Relaxed surfaces of Cs4AlGaBi4 (Pnma)

Miller indices refer to the conventional cell with roughly a = 16.1 Å, b = 11.6 Å, c = 9.9 Å. A slab's termination, or an adsorbate's site, needn't be the most stable one. Unless it was free, the lattice is the bulk crystal's, which may come from another functional.

A (011) slab (8 Al, 32 Bi, 32 Cs and 8 Ga atoms), relaxed in r2SCAN:
80
Lattice="15.1593 0 0 0 16.2521 0 0 0 30.0967" pbc="T T F"
Cs 5.591 11.752 7.943
Cs 13.171 12.626 7.943
Bi 9.417 11.278 8.552
Bi 1.837 13.1 8.552
Cs 12.276 8.407 9.147
Cs 4.696 15.971 9.147
Bi 0.752 1.086 9.417
Bi 8.332 7.04 9.417
Bi 0.984 10.364 9.516
Bi 8.564 14.014 9.516
Cs 11.913 0.157 9.833
Cs 4.333 7.969 9.833
Cs 3.545 3.732 10.169
Cs 11.124 4.394 10.169
Ga 8.047 9.633 10.157
Ga 0.467 14.745 10.157
Bi 7.664 2.567 10.429
Bi 0.084 5.559 10.429
Al 14.734 2.918 11.064
Al 7.155 5.208 11.064
Al 14.447 11.066 11.479
Al 6.867 13.312 11.479
Bi 6.366 10.654 12.025
Bi 13.946 13.724 12.025
Ga 6.12 1.525 12.344
Ga 13.7 6.601 12.344
Cs 10.438 11.862 12.437
Cs 2.858 12.516 12.437
Bi 13.138 9.173 12.98
Bi 5.558 15.205 12.98
Bi 13.028 2.269 13.089
Bi 5.448 5.857 13.089
Cs 1.986 8.389 13.335
Cs 9.566 15.99 13.335
Cs 1.692 0.242 13.531
Cs 9.271 7.884 13.531
Bi 4.651 3.065 13.938
Bi 12.231 5.061 13.938
Cs 8.587 3.74 14.512
Cs 1.008 4.386 14.512
Cs 14.151 11.866 15.584
Cs 6.572 12.512 15.584
Bi 2.928 11.191 16.158
Bi 10.508 13.187 16.158
Cs 5.888 8.368 16.566
Cs 13.467 16.01 16.566
Cs 5.594 0.263 16.762
Cs 13.173 7.863 16.762
Bi 9.711 10.395 17.008
Bi 2.131 13.983 17.008
Bi 9.601 1.047 17.117
Bi 2.021 7.079 17.117
Cs 12.301 3.736 17.66
Cs 4.722 4.39 17.66
Ga 1.459 9.651 17.753
Ga 9.039 14.727 17.753
Bi 1.213 2.528 18.072
Bi 8.793 5.598 18.072
Al 8.292 2.94 18.618
Al 0.712 5.186 18.618
Al 8.005 11.044 19.032
Al 0.425 13.334 19.032
Bi 15.075 10.693 19.668
Bi 7.496 13.685 19.668
Ga 14.692 1.507 19.94
Ga 7.112 6.619 19.94
Cs 4.035 11.858 19.928
Cs 11.614 12.52 19.928
Cs 10.826 8.283 20.263
Cs 3.247 16.095 20.263
Bi 6.596 2.238 20.58
Bi 14.175 5.888 20.58
Bi 6.827 9.213 20.68
Bi 14.407 15.166 20.68
Cs 10.463 0.281 20.95
Cs 2.884 7.845 20.95
Bi 13.322 3.152 21.545
Bi 5.742 4.974 21.545
Cs 1.988 3.626 22.154
Cs 9.568 4.5 22.154

A (101) slab (8 Al, 32 Bi, 32 Cs and 8 Ga atoms), relaxed in r2SCAN:
80
Lattice="11.6132 0 0 0 18.949 0 0 0 34.655" pbc="T T F"
Bi 8.71 11.817 8.769
Al 8.71 9.369 9.664
Cs 0.602 9.03 10.222
Cs 5.204 9.03 10.222
Bi 8.71 16.518 10.279
Bi 8.71 6.872 10.394
Bi 8.71 0.556 10.607
Cs 5.992 3.601 10.851
Cs 11.428 3.601 10.851
Cs 0.157 13.742 10.997
Cs 5.649 13.742 10.997
Ga 8.71 11.497 11.455
Bi 2.903 6.449 11.715
Cs 0.443 18.024 12.137
Cs 5.363 18.024 12.137
Bi 2.903 1.895 12.539
Bi 8.71 9.026 12.619
Bi 2.903 11.066 12.566
Al 8.71 15.823 12.848
Ga 8.71 0.782 13.262
Ga 2.903 4.346 13.433
Al 2.903 8.483 13.522
Bi 8.71 13.111 13.563
Bi 2.903 15.331 13.563
Bi 8.71 3.372 14.032
Cs 6.219 6.333 14.287
Cs 11.201 6.333 14.287
Ga 2.903 12.876 14.569
Bi 8.71 17.621 14.922
Cs 6.081 10.566 15.35
Cs 11.339 10.566 15.35
Cs 0.487 1.492 15.686
Cs 5.32 1.492 15.686
Cs 6.148 14.774 15.826
Cs 11.272 14.774 15.826
Bi 2.903 4.952 16.028
Bi 2.903 17.064 16.051
Bi 2.903 7.973 16.159
Al 8.71 3.83 16.715
Bi 2.903 12.457 17.219
Bi 8.71 6.492 17.436
Al 2.903 15.119 17.94
Bi 8.71 10.976 18.496
Bi 8.71 1.885 18.604
Bi 8.71 13.997 18.627
Cs 0.341 4.175 18.829
Cs 5.465 4.175 18.829
Cs 6.293 17.457 18.969
Cs 11.126 17.457 18.969
Cs 0.275 8.383 19.305
Cs 5.532 8.383 19.305
Bi 2.903 1.328 19.733
Ga 8.71 6.073 20.086
Cs 0.412 12.616 20.368
Cs 5.395 12.616 20.368
Bi 2.903 15.577 20.623
Bi 8.71 3.618 21.092
Bi 2.903 5.838 21.092
Al 8.71 10.466 21.133
Ga 8.71 14.603 21.222
Ga 2.903 18.167 21.393
Al 2.903 3.126 21.807
Bi 2.903 9.923 22.036
Bi 8.71 7.883 22.089
Bi 8.71 17.054 22.116
Cs 6.25 0.925 22.518
Cs 11.17 0.925 22.518
Bi 8.71 12.5 22.94
Ga 2.903 7.452 23.2
Cs 5.964 5.207 23.658
Cs 11.456 5.207 23.658
Cs 0.185 15.349 23.804
Cs 5.621 15.349 23.804
Bi 2.903 18.393 24.048
Bi 2.903 12.077 24.261
Bi 2.903 2.431 24.376
Cs 6.409 9.919 24.433
Cs 11.011 9.919 24.433
Al 2.903 9.58 24.991
Bi 2.903 7.132 25.886

A (001) slab (8 Al, 32 Bi, 32 Cs and 8 Ga atoms), relaxed in r2SCAN with the first 54 atoms held:
80
Lattice="11.6132 0 0 0 16.2521 0 0 0 37.9977" pbc="T T F"
Bi 8.71 13.713 12.818
Cs 0.42 4.464 12.984
Cs 5.387 4.464 12.984
Ga 8.71 6.626 13.026
Bi 2.903 11.158 13.062
Bi 8.71 9.177 13.885
Bi 8.71 2.3 14.048
Bi 2.903 13.952 14.206
Bi 2.903 7.075 14.369
Bi 8.71 5.094 15.193
Ga 2.903 9.626 15.228
Cs 6.226 11.788 15.27
Cs 11.194 11.788 15.27
Bi 2.903 2.539 15.436
Al 2.903 5.159 16.31
Cs 6.185 15.959 16.297
Cs 11.234 15.959 16.297
Cs 6.185 7.833 16.829
Cs 11.234 7.833 16.829
Al 2.903 13.285 16.816
Bi 2.903 10.665 17.69
Ga 2.903 1.5 17.898
Cs 6.226 3.662 17.856
Cs 11.194 3.662 17.856
Bi 8.71 13.22 17.933
Bi 2.903 15.201 18.757
Bi 2.903 5.826 18.92
Bi 8.71 10.427 19.078
Bi 8.71 1.051 19.241
Bi 2.903 3.032 20.064
Cs 0.42 12.59 20.142
Cs 5.387 12.59 20.142
Ga 8.71 14.752 20.1
Bi 8.71 5.587 20.308
Al 8.71 2.967 21.182
Cs 0.379 8.419 21.168
Cs 5.428 8.419 21.168
Cs 0.379 0.293 21.701
Cs 5.428 0.293 21.701
Al 8.71 11.093 21.688
Bi 8.71 13.713 22.562
Cs 0.42 4.464 22.728
Cs 5.387 4.464 22.728
Ga 8.71 6.626 22.769
Bi 2.903 11.158 22.805
Bi 8.71 9.177 23.628
Bi 8.71 2.3 23.792
Bi 2.903 13.952 23.95
Bi 2.903 7.075 24.113
Bi 8.71 5.094 24.936
Ga 2.903 9.626 24.972
Cs 6.226 11.788 25.014
Cs 11.194 11.788 25.014
Bi 2.903 2.539 25.179
Bi 8.71 13.198 8.152
Bi 8.71 1.111 9.432
Bi 8.71 10.462 9.384
Cs 0.305 12.646 10.221
Cs 5.502 12.646 10.221
Ga 8.71 14.786 10.271
Bi 8.71 5.576 10.58
Cs 0.035 8.409 11.332
Cs 5.771 8.409 11.332
Al 8.71 2.955 11.38
Al 8.71 11.112 11.963
Cs 5.881 0.214 12.206
Cs 11.539 0.214 12.206
Cs 0.074 16.038 25.792
Cs 5.733 16.038 25.792
Al 2.903 5.14 26.034
Al 2.903 13.297 26.617
Cs 5.842 7.843 26.666
Cs 11.578 7.843 26.666
Bi 2.903 10.676 27.418
Ga 2.903 1.466 27.727
Cs 6.112 3.606 27.776
Cs 11.308 3.606 27.776
Bi 2.903 5.79 28.614
Bi 2.903 15.141 28.566
Bi 2.903 3.055 29.846

A (111) slab (8 Al, 32 Bi, 32 Cs and 8 Ga atoms), relaxed in r2SCAN:
80
Lattice="15.1593 0 0 6.2626 17.8843 0 0 0 29.3957" pbc="T T F"
Cs 8.181 12.141 8.292
Bi 4.873 10.511 8.371
Cs 16.097 11.168 8.396
Bi 3.167 6.109 8.884
Cs 6.918 6.783 9.251
Bi 12.828 13.755 9.343
Bi 5.58 14.947 9.273
Cs 9.306 16.414 9.455
Ga 3.403 8.588 9.585
Cs 11.634 1.833 9.79
Cs 4.133 2.697 9.773
Al 11.655 11.449 9.787
Cs 14.776 6.63 9.948
Cs 16.821 15.537 9.852
Al 19.526 12.597 10.006
Bi 15.44 1.35 10.142
Bi 10.599 9.106 10.173
Bi 7.265 0.075 10.484
Bi 8.059 2.987 10.768
Ga 20.418 17.038 10.957
Ga 11.202 13.608 11.496
Bi 17.118 9.415 11.706
Bi 9.71 11.398 12.089
Bi 17.766 12.369 12.078
Bi 14.581 3.381 12.199
Cs 5.86 9.835 12.312
Al 11.807 17.837 12.533
Cs 10.925 5.369 12.702
Cs 13.618 10.291 12.793
Ga 6.647 3.779 12.876
Cs 3.039 5.657 12.935
Bi 18.746 17.151 13.097
Cs 6.526 14.024 13.219
Bi 10.485 15.493 13.209
Cs 14.594 14.611 13.353
Bi 7.128 6.379 13.475
Al 12.918 1.918 13.71
Cs 1.441 0.301 13.834
Bi 4.974 2.092 14.13
Cs 9.013 0.808 14.163
Cs 9.774 8.539 15.232
Bi 13.814 7.254 15.266
Cs 17.347 9.045 15.562
Al 5.87 7.428 15.686
Bi 11.659 2.967 15.921
Cs 10.456 12.619 16.043
Bi 14.565 11.738 16.187
Cs 18.524 13.206 16.177
Bi 6.305 10.08 16.299
Cs 15.749 3.689 16.46
Ga 12.141 5.568 16.52
Cs 11.432 16.939 16.603
Cs 7.863 3.977 16.694
Al 13.243 9.394 16.863
Cs 19.19 17.395 17.083
Bi 4.207 5.965 17.197
Bi 7.285 14.861 17.318
Bi 15.34 15.833 17.307
Bi 7.932 17.815 17.69
Ga 13.848 13.623 17.9
Ga 4.633 10.193 18.439
Bi 10.728 6.359 18.628
Bi 11.523 9.271 18.911
Bi 8.189 0.24 19.223
Bi 3.347 7.996 19.254
Cs 4.012 2.716 19.448
Al 5.525 14.633 19.39
Cs 8.23 11.694 19.543
Cs 14.655 6.649 19.623
Cs 7.154 7.514 19.605
Al 13.396 15.781 19.609
Ga 15.384 0.758 19.811
Cs 15.745 10.816 19.941
Cs 11.87 2.563 20.144
Bi 4.311 12.284 20.123
Bi 12.223 13.475 20.053
Bi 15.621 3.237 20.512
Cs 8.954 16.063 21
Bi 20.178 16.72 21.024
Cs 16.869 15.09 21.104
